Relaxed structures: I4/mmm Sr2TiO4(001) on P-4m2 Ga2AsP(100) [zincblende (110)]

3 cells of Sr2TiO4(001) on 2 of Ga2AsP(100), with [010] along [010]; the film is strained by +0.8% and −4.5% in the plane and +1.4% along its normal. The learned potential PET-MAD placed the film on the substrate, for up to three pairs of terminations. DFT then relaxed up to 6 Å on each side of the interface, with the rest of the substrate held and the rest of the film rigid, and the same atoms of each slab alone.

The interface (12 As, 24 Ga, 36 O, 12 P, 18 Sr and 9 Ti atoms), relaxed in r2SCAN+rVV10:
111
Lattice="3.9122 0 0 0 11.1223 0 0 0 56" pbc="T T F"
As 0 0.17 7.35
As 0 5.731 7.35
Ga 1.956 4.547 8.085
Ga 1.956 10.108 8.085
Ga 0.007 1.435 9.472
Ga 0.007 6.996 9.472
P 1.962 2.784 9.619
P 1.962 8.345 9.619
As 0.004 0.038 11.511
As 0.004 5.599 11.511
Ga 1.96 4.15 11.569
Ga 1.96 9.711 11.569
Ga 0 1.439 13.497
P 1.956 2.781 13.497
Ga 0 7 13.497
P 1.956 8.342 13.497
As 0 0 15.453
Ga 1.956 4.122 15.453
As 0 5.561 15.453
Ga 1.956 9.683 15.453
Ga 0 1.439 17.409
P 1.956 2.781 17.409
Ga 0 7 17.409
P 1.956 8.342 17.409
As 0 0 19.365
Ga 1.956 4.122 19.365
As 0 5.561 19.365
Ga 1.956 9.683 19.365
Ga 0 1.439 21.321
P 1.956 2.781 21.321
Ga 0 7 21.321
P 1.956 8.342 21.321
As 0 0 23.277
Ga 1.956 4.122 23.277
As 0 5.561 23.277
Ga 1.956 9.683 23.277
P 1.955 2.749 25.199
Ga 3.911 7.037 25.198
P 1.955 8.377 25.237
Ga 3.911 1.399 25.304
Ga 1.954 4.081 27.131
As 3.91 5.521 27.115
Ga 1.954 9.774 27.166
As 3.91 0.07 27.39
Ga 3.909 7.324 28.645
P 1.952 2.953 29.119
P 1.953 8.456 29.2
Ga 3.908 1.673 29.404
O 3.907 1.084 31.198
Sr 1.95 10.552 31.8
Sr 1.951 6.848 31.945
Sr 1.955 3.16 32.017
O 3.909 5.138 31.986
O 3.909 8.557 31.979
O 0.003 3.078 33.699
O 0.004 10.61 33.716
Ti 3.909 5.017 33.838
Ti 3.906 8.704 33.799
O 1.956 1.284 33.852
O 1.955 4.98 33.921
O 1.955 8.71 33.897
Ti 3.902 1.276 34.106
O 0.001 6.85 34.101
Sr 1.95 3.253 35.794
Sr 1.954 6.868 35.766
Sr 1.95 10.43 35.778
O 3.907 1.29 35.922
O 3.908 4.851 35.957
O 3.908 8.833 35.968
O 1.951 3.143 38.276
O 1.951 6.85 38.276
O 1.951 10.557 38.276
Sr 3.908 1.289 38.417
Sr 3.908 4.996 38.417
Sr 3.908 8.704 38.417
O 1.951 1.289 40.29
Ti 1.951 3.143 40.29
O 3.907 3.143 40.29
O 1.951 4.996 40.29
Ti 1.951 6.85 40.29
O 3.907 6.85 40.29
O 1.951 8.704 40.29
Ti 1.951 10.557 40.29
O 3.907 10.557 40.29
Sr 3.907 1.289 42.162
Sr 3.907 4.997 42.162
Sr 3.907 8.704 42.162
O 1.951 3.143 42.305
O 1.951 6.85 42.305
O 1.951 10.558 42.305
O 3.902 1.292 44.651
O 3.902 5 44.651
O 3.902 8.707 44.651
Sr 1.951 3.145 44.79
Sr 1.951 6.852 44.79
Sr 1.951 10.56 44.79
Ti 0.002 1.292 46.682
O 1.94 1.292 46.68
O 3.884 3.145 46.654
Ti 0.002 4.999 46.682
O 1.94 4.999 46.68
O 3.884 6.853 46.654
Ti 0.002 8.707 46.682
O 1.94 8.707 46.68
O 3.884 10.56 46.654
Sr 1.955 3.147 48.501
Sr 1.955 6.855 48.501
Sr 1.955 10.562 48.501
O 3.9 1.29 48.646
O 3.9 4.998 48.646
O 3.9 8.705 48.646

The strained slab of I4/mmm Sr2TiO4(001) alone (36 O, 18 Sr and 9 Ti atoms), relaxed in r2SCAN+rVV10:
63
Lattice="3.9122 0 0 0 11.1223 0 0 0 30.24" pbc="T T F"
O 3.909 1.322 6.769
O 3.909 5.029 6.769
O 3.908 8.737 6.768
Sr 1.946 3.177 6.917
Sr 1.949 6.883 6.917
Sr 1.947 10.592 6.917
O 1.956 1.322 8.739
Ti 3.901 1.322 8.738
O 1.955 5.029 8.739
Ti 3.901 5.03 8.738
O 1.955 8.737 8.738
Ti 3.902 8.737 8.735
O 0.007 3.176 8.76
O 0.006 6.883 8.757
O 0.006 10.591 8.758
Sr 1.948 3.176 10.631
Sr 1.949 6.884 10.631
Sr 1.949 10.59 10.631
O 3.908 1.321 10.767
O 3.908 5.03 10.767
O 3.908 8.736 10.767
O 1.95 3.175 13.106
O 1.95 6.882 13.106
O 1.95 10.589 13.106
Sr 3.907 1.321 13.248
Sr 3.907 5.028 13.248
Sr 3.907 8.736 13.248
O 1.95 1.321 15.12
Ti 1.951 3.175 15.12
O 3.907 3.175 15.121
O 1.95 5.028 15.12
Ti 1.951 6.882 15.12
O 3.907 6.882 15.121
O 1.95 8.736 15.12
Ti 1.951 10.589 15.12
O 3.907 10.589 15.121
Sr 3.907 1.321 16.993
Sr 3.907 5.029 16.993
Sr 3.907 8.736 16.993
O 1.951 3.175 17.136
O 1.951 6.882 17.136
O 1.951 10.59 17.136
O 3.901 1.325 19.481
O 3.901 5.032 19.481
O 3.901 8.739 19.481
Sr 1.95 3.177 19.621
Sr 1.95 6.884 19.621
Sr 1.95 10.592 19.621
Ti 0.002 1.324 21.512
O 1.939 1.324 21.511
O 3.883 3.177 21.484
Ti 0.002 5.031 21.512
O 1.939 5.031 21.511
O 3.883 6.885 21.484
Ti 0.002 8.739 21.512
O 1.939 8.739 21.511
O 3.883 10.592 21.484
Sr 1.955 3.179 23.332
Sr 1.955 6.887 23.332
Sr 1.955 10.594 23.332
O 3.899 1.323 23.477
O 3.899 5.03 23.477
O 3.899 8.737 23.477

The interface (12 As, 24 Ga, 36 O, 12 P, 18 Sr and 9 Ti atoms), relaxed in r2SCAN+rVV10:
111
Lattice="3.9122 0 0 0 11.1223 0 0 0 56" pbc="T T F"
P 1.956 2.947 7.189
P 1.956 8.508 7.189
Ga 3.911 1.808 7.73
Ga 3.911 7.369 7.73
Ga 1.962 4.116 9.257
As 0.005 5.553 9.3
Ga 1.962 9.678 9.257
As 0.005 11.114 9.3
Ga 0.002 1.444 11.271
P 1.958 2.796 11.257
Ga 0.002 7.005 11.271
P 1.958 8.357 11.257
As 0 0 13.218
Ga 1.956 4.122 13.218
As 0 5.561 13.218
Ga 1.956 9.683 13.218
Ga 0 1.439 15.174
P 1.956 2.781 15.174
Ga 0 7 15.174
P 1.956 8.342 15.174
As 0 0 17.131
Ga 1.956 4.122 17.131
As 0 5.561 17.131
Ga 1.956 9.683 17.131
Ga 0 1.439 19.087
P 1.956 2.781 19.087
Ga 0 7 19.087
P 1.956 8.342 19.087
As 0 0 21.043
Ga 1.956 4.122 21.043
As 0 5.561 21.043
Ga 1.956 9.683 21.043
Ga 0 1.439 22.999
P 1.956 2.781 22.999
Ga 0 7 22.999
P 1.956 8.342 22.999
Ga 1.954 4.141 24.932
As 3.91 0.023 24.985
As 3.91 5.587 24.983
Ga 1.954 9.691 24.954
P 1.952 2.799 26.899
P 1.952 8.326 26.925
Ga 3.908 1.445 26.99
Ga 3.908 6.975 27.014
Ga 1.952 4.537 28.463
Ga 1.952 10.032 28.539
As 3.908 0.165 29.066
As 3.908 5.749 29.161
O 1.946 9.681 31.964
O 1.946 2.378 32.051
O 1.946 5.988 32.065
Sr 3.891 7.86 32.14
Sr 3.895 0.483 32.196
Sr 3.892 4.156 32.2
O 1.964 0.454 33.965
Ti 1.933 2.318 34.023
O 3.908 2.313 34.03
Ti 1.932 6.019 34.003
O 3.908 6.022 34.018
O 1.968 7.875 34.014
Ti 1.93 9.72 33.991
O 3.908 9.723 33.978
O 1.965 4.167 34.09
Sr 3.895 0.455 35.892
Sr 3.897 4.178 35.904
Sr 3.895 7.865 35.889
O 1.944 2.271 36.039
O 1.944 9.74 36.001
O 1.944 6.043 36.051
O 3.897 0.458 38.369
O 3.897 4.166 38.369
O 3.897 7.873 38.369
Sr 1.941 2.312 38.511
Sr 1.941 6.019 38.511
Sr 1.941 9.727 38.511
O 1.941 0.458 40.384
Ti 3.897 0.458 40.383
O 3.896 2.312 40.383
O 1.941 4.166 40.384
Ti 3.897 4.166 40.383
O 3.896 6.019 40.383
O 1.941 7.873 40.384
Ti 3.897 7.873 40.383
O 3.896 9.727 40.383
Sr 1.941 2.312 42.256
Sr 1.941 6.02 42.256
Sr 1.941 9.727 42.256
O 3.897 0.458 42.399
O 3.897 4.166 42.399
O 3.897 7.873 42.399
O 1.935 2.316 44.744
O 1.935 6.023 44.744
O 1.935 9.73 44.744
Sr 3.896 0.461 44.884
Sr 3.896 4.168 44.884
Sr 3.896 7.875 44.884
O 1.918 0.461 46.747
O 1.918 4.168 46.747
O 1.918 7.876 46.747
Ti 1.948 2.315 46.775
O 3.885 2.315 46.774
Ti 1.948 6.023 46.775
O 3.885 6.022 46.774
Ti 1.948 9.73 46.775
O 3.885 9.73 46.774
Sr 3.901 0.463 48.595
Sr 3.901 4.17 48.595
Sr 3.901 7.878 48.595
O 1.933 2.314 48.74
O 1.933 6.021 48.74
O 1.933 9.729 48.74
